Relaxed structures: Fm-3m SrS(100) on R-3m Sb2Te3(0001)

5 cells of SrS(100) on 6 of Sb2Te3(0001), with [011] along [1-210]; the film is strained by +4.5% and +0.5% in the plane and −0.7% along its normal. The learned potential PET-MAD placed the film on the substrate, for up to three pairs of terminations. DFT then relaxed up to 6 Å on each side of the interface, with the rest of the substrate held and the rest of the film rigid, and the same atoms of each slab alone.

The interface (30 S, 36 Sb, 30 Sr and 54 Te atoms), relaxed in r2SCAN+rVV10:
150
Lattice="4.2821 0 0 0 22.2503 0 0 0 60.48" pbc="T T F"
Te 0.005 0 7.065
Te 2.146 3.709 7.065
Te 0.005 7.417 7.065
Te 2.146 11.125 7.065
Te 0.005 14.834 7.065
Te 2.146 18.542 7.065
Sb 2.145 1.239 8.756
Sb 0.004 4.948 8.756
Sb 2.145 8.656 8.756
Sb 0.004 12.364 8.756
Sb 2.145 16.073 8.756
Sb 0.004 19.781 8.756
Te 0.002 2.474 10.729
Te 2.143 6.183 10.729
Te 0.002 9.891 10.729
Te 2.143 13.6 10.729
Te 0.002 17.308 10.729
Te 2.143 21.016 10.729
Sb 0 0 12.696
Sb 2.141 3.708 12.696
Sb 0 7.417 12.696
Sb 2.141 11.125 12.696
Sb 0 14.834 12.696
Sb 2.141 18.542 12.696
Te 2.141 1.236 14.397
Te 0 4.944 14.397
Te 2.141 8.653 14.397
Te 0 12.361 14.397
Te 2.141 16.07 14.397
Te 0 19.778 14.397
Te 0 2.472 17.426
Te 2.141 6.181 17.426
Te 0 9.889 17.426
Te 2.141 13.597 17.426
Te 0 17.306 17.426
Te 2.141 21.014 17.426
Sb 0 0 19.127
Sb 2.141 3.708 19.127
Sb 0 7.417 19.127
Sb 2.141 11.125 19.127
Sb 0 14.834 19.127
Sb 2.141 18.542 19.127
Te 2.141 1.236 21.101
Te 0 4.944 21.101
Te 2.141 8.653 21.101
Te 0 12.361 21.101
Te 2.141 16.07 21.101
Te 0 19.778 21.101
Sb 0 2.472 23.075
Sb 2.141 6.181 23.075
Sb 0 9.889 23.075
Sb 2.141 13.597 23.075
Sb 0 17.306 23.075
Sb 2.141 21.014 23.075
Te 0 0 24.776
Te 2.141 3.708 24.776
Te 0 7.417 24.776
Te 2.141 11.125 24.776
Te 0 14.834 24.776
Te 2.141 18.542 24.776
Te 2.141 1.236 27.805
Te 0 4.944 27.805
Te 2.141 8.653 27.805
Te 0 12.361 27.805
Te 2.141 16.07 27.805
Te 0 19.778 27.805
Sb 0 2.472 29.506
Sb 2.141 6.181 29.506
Sb 0 9.889 29.506
Sb 2.141 13.597 29.506
Sb 0 17.306 29.506
Sb 2.141 21.014 29.506
Te 2.159 11.133 31.439
Te 4.274 -0.002 31.54
Te 2.154 3.716 31.508
Te 4.257 7.425 31.455
Te 4.268 14.834 31.474
Te 2.143 18.532 31.523
Sb 2.179 8.661 33.438
Sb 4.23 12.326 33.449
Sb 2.196 1.253 33.478
Sb 4.236 4.973 33.473
Sb 2.204 16.027 33.463
Sb 4.217 19.753 33.483
Te 0 2.536 35.181
Te 2.155 6.236 35.176
Te 4.244 9.883 35.17
Te 2.168 13.54 35.177
Te 4.271 17.272 35.184
Te 2.13 21.034 35.168
S 0.984 0.87 38.493
Sr 3.097 3.089 38.516
S 0.947 5.313 38.494
Sr 3.127 7.538 38.507
S 1.024 9.774 38.5
Sr 3.123 12.011 38.494
S 0.941 14.241 38.488
Sr 3.102 16.468 38.506
S 0.995 18.689 38.493
Sr 3.143 20.905 38.529
S 3.117 12.004 41.45
Sr 0.973 14.231 41.45
Sr 0.976 0.875 41.454
S 3.114 3.101 41.464
Sr 0.973 5.322 41.453
S 3.118 7.551 41.455
Sr 0.98 9.778 41.455
S 3.115 16.453 41.459
Sr 0.977 18.678 41.453
S 3.119 20.902 41.472
S 0.976 0.877 44.445
Sr 3.117 3.102 44.445
S 0.976 5.327 44.445
Sr 3.117 7.552 44.445
S 0.976 9.777 44.445
Sr 3.117 12.002 44.445
S 0.976 14.227 44.445
Sr 3.117 16.452 44.445
S 0.976 18.677 44.445
Sr 3.117 20.902 44.445
Sr 0.976 0.877 47.437
S 3.117 3.102 47.437
Sr 0.976 5.327 47.437
S 3.117 7.552 47.437
Sr 0.976 9.777 47.437
S 3.117 12.002 47.437
Sr 0.976 14.227 47.437
S 3.117 16.452 47.437
Sr 0.976 18.677 47.437
S 3.117 20.902 47.437
S 0.977 0.88 50.422
Sr 3.123 3.107 50.435
S 0.977 5.33 50.422
Sr 3.123 7.557 50.435
S 0.977 9.78 50.422
Sr 3.123 12.007 50.435
S 0.977 14.23 50.422
Sr 3.123 16.457 50.435
S 0.977 18.68 50.422
Sr 3.123 20.907 50.435
Sr 0.98 0.878 53.348
Sr 0.98 5.328 53.348
Sr 0.98 9.778 53.348
Sr 0.98 14.228 53.348
Sr 0.98 18.678 53.348
S 3.12 3.104 53.398
S 3.12 7.554 53.398
S 3.12 12.004 53.398
S 3.12 16.454 53.398
S 3.12 20.904 53.398

The strained slab of Fm-3m SrS(100) alone (30 S and 30 Sr atoms), relaxed in r2SCAN+rVV10:
60
Lattice="4.2821 0 0 0 22.2503 0 0 0 28" pbc="T T F"
S 0.975 0.879 6.542
S 0.976 5.328 6.542
S 0.974 9.777 6.54
S 0.975 14.227 6.542
S 0.974 18.679 6.542
Sr 3.114 3.102 6.594
Sr 3.117 7.551 6.592
Sr 3.116 12.002 6.595
Sr 3.117 16.452 6.592
Sr 3.114 20.904 6.593
Sr 0.975 0.878 9.506
S 3.112 3.103 9.522
Sr 0.974 5.327 9.505
S 3.112 7.554 9.521
Sr 0.971 9.777 9.505
S 3.111 12.003 9.523
Sr 0.973 14.227 9.505
S 3.111 16.454 9.522
Sr 0.971 18.678 9.506
S 3.111 20.904 9.521
S 0.97 0.876 12.507
Sr 3.111 3.101 12.507
S 0.97 5.326 12.507
Sr 3.111 7.551 12.507
S 0.97 9.776 12.507
Sr 3.111 12.001 12.507
S 0.97 14.226 12.507
Sr 3.111 16.451 12.507
S 0.97 18.676 12.507
Sr 3.111 20.901 12.507
Sr 0.97 0.876 15.499
S 3.111 3.101 15.499
Sr 0.97 5.326 15.499
S 3.111 7.551 15.499
Sr 0.97 9.776 15.499
S 3.111 12.001 15.499
Sr 0.97 14.226 15.499
S 3.111 16.451 15.499
Sr 0.97 18.676 15.499
S 3.111 20.901 15.499
S 0.972 0.879 18.484
Sr 3.118 3.106 18.497
S 0.972 5.329 18.484
Sr 3.118 7.556 18.497
S 0.972 9.779 18.484
Sr 3.118 12.006 18.497
S 0.972 14.229 18.484
Sr 3.118 16.456 18.497
S 0.972 18.679 18.484
Sr 3.118 20.906 18.497
Sr 0.974 0.877 21.41
Sr 0.974 5.327 21.41
Sr 0.974 9.777 21.41
Sr 0.974 14.227 21.41
Sr 0.974 18.678 21.41
S 3.115 3.103 21.46
S 3.115 7.553 21.46
S 3.115 12.003 21.46
S 3.115 16.453 21.46
S 3.115 20.903 21.46
